Relaxed structures from a DFT study of TiBr2 adsorbed on Si/Ti-terminated C54-TiSi2(131) (axes a < b < c)

They can include metastable forms and reference structures, such as a clean host or a free molecule. Learned potentials proposed many of the starting structures, and made any amorphous part.

A slab (Br2Si48Ti25), relaxed in rev-vdW-DF2 with the first 36 atoms held:
75
Lattice="11.2998 0 0 -0.3276 9.7828 0 0 0 22.5" pbc="T T F"
Ti 2.534 0.134 6.02
Si -0.004 1.211 6
Si 8.731 2.317 6.04
Ti 6.192 3.394 6.02
Si 3.653 4.472 6
Si 1.088 5.578 6.04
Ti 9.849 6.655 6.02
Si 7.311 7.733 6
Si 4.746 8.839 6.04
Si 6.667 0.95 6.576
Si 4.103 2.057 6.615
Ti 1.564 3.134 6.596
Si 10.325 4.211 6.576
Si 7.76 5.317 6.615
Ti 5.221 6.395 6.596
Si 2.682 7.472 6.576
Si 0.117 8.578 6.615
Ti 8.879 9.656 6.596
Si 4.083 0.167 8.302
Si 1.518 1.274 8.342
Ti 10.279 2.351 8.322
Si 7.74 3.428 8.302
Si 5.175 4.535 8.342
Ti 2.636 5.612 8.322
Si 0.098 6.689 8.302
Si 8.832 7.796 8.342
Ti 6.294 8.873 8.322
Si 8.189 1.013 8.918
Ti 5.651 2.09 8.898
Si 3.112 3.168 8.878
Si 0.547 4.274 8.918
Ti 9.308 5.351 8.898
Si 6.769 6.428 8.878
Si 4.204 7.535 8.918
Ti 1.666 8.612 8.898
Si 10.427 9.69 8.878
Si 0.52 2.381 10.623
Si 4.178 5.637 10.611
Si 1.631 6.762 10.648
Si 7.819 8.918 10.618
Si 5.589 0.259 10.682
Ti 3.054 1.329 10.666
Si 9.253 3.527 10.691
Ti 6.705 4.589 10.676
Ti 10.358 7.859 10.699
Ti 9.734 1.044 11.222
Si 7.227 2.146 11.175
Ti 2.09 4.297 11.201
Si 10.89 5.421 11.208
Ti 5.736 7.561 11.183
Si 3.234 8.659 11.187
Si 4.608 3.259 11.279
Si 8.263 6.523 11.278
Si 0.648 9.767 11.306
Ti 7.115 0.281 12.89
Si 4.676 1.274 12.874
Ti 10.786 3.548 12.894
Si 8.332 4.558 12.919
Ti 3.154 6.772 12.87
Si 0.719 7.772 12.938
Si 1.98 2.469 12.985
Si 5.63 5.728 12.959
Si 9.29 9.021 13.017
Si 7.215 7.589 13.441
Si 8.692 2.136 13.489
Ti 6.197 3.262 13.452
Si 3.622 4.295 13.487
Si 1.15 5.327 13.54
Ti 9.841 6.578 13.537
Si 4.763 8.597 13.503
Ti 2.212 9.761 13.548
Si 11.227 1.117 13.571
Ti -0.179 8.841 15.045
Br 9.857 6.954 16.11
Br 1.915 9.708 16.122

A slab (Br2Si48Ti25), relaxed in rev-vdW-DF2 with the first 36 atoms held:
75
Lattice="11.2998 0 0 -0.3276 9.7828 0 0 0 22.5" pbc="T T F"
Ti 2.534 0.134 6.02
Si -0.004 1.211 6
Si 8.731 2.317 6.04
Ti 6.192 3.394 6.02
Si 3.653 4.472 6
Si 1.088 5.578 6.04
Ti 9.849 6.655 6.02
Si 7.311 7.733 6
Si 4.746 8.839 6.04
Si 6.667 0.95 6.576
Si 4.103 2.057 6.615
Ti 1.564 3.134 6.596
Si 10.325 4.211 6.576
Si 7.76 5.317 6.615
Ti 5.221 6.395 6.596
Si 2.682 7.472 6.576
Si 0.117 8.578 6.615
Ti 8.879 9.656 6.596
Si 4.083 0.167 8.302
Si 1.518 1.274 8.342
Ti 10.279 2.351 8.322
Si 7.74 3.428 8.302
Si 5.175 4.535 8.342
Ti 2.636 5.612 8.322
Si 0.098 6.689 8.302
Si 8.832 7.796 8.342
Ti 6.294 8.873 8.322
Si 8.189 1.013 8.918
Ti 5.651 2.09 8.898
Si 3.112 3.168 8.878
Si 0.547 4.274 8.918
Ti 9.308 5.351 8.898
Si 6.769 6.428 8.878
Si 4.204 7.535 8.918
Ti 1.666 8.612 8.898
Si 10.427 9.69 8.878
Si 0.519 2.393 10.626
Si 4.178 5.664 10.618
Si 7.839 8.895 10.621
Si 5.617 0.237 10.652
Ti 3.044 1.334 10.679
Si 9.255 3.518 10.685
Ti 6.709 4.59 10.675
Si 1.609 6.787 10.687
Ti 10.365 7.85 10.677
Ti 9.741 1.038 11.178
Si 7.223 2.148 11.194
Ti 2.088 4.319 11.175
Si 10.887 5.406 11.178
Si 3.233 8.675 11.207
Si 4.617 3.285 11.279
Si 8.278 6.504 11.281
Ti 5.746 7.562 11.269
Si 0.623 9.781 11.302
Si 4.641 1.315 12.78
Ti 7.127 0.246 12.872
Si 1.946 2.497 12.946
Ti 10.779 3.538 12.884
Si 8.329 4.498 12.934
Ti 3.152 6.784 12.878
Si 0.698 7.806 12.932
Si 5.623 5.671 13.006
Si 9.298 9.005 12.977
Ti 9.875 6.503 13.448
Ti 2.544 0.039 13.525
Si 11.236 1.058 13.486
Si 8.771 2.034 13.501
Ti 6.197 3.199 13.545
Si 3.532 4.312 13.495
Si 1.105 5.363 13.52
Si 7.376 7.511 13.455
Si 4.844 8.537 13.556
Ti 5.105 0.712 15.08
Br 2.808 0.397 16.056
Br 6.059 2.81 16.107
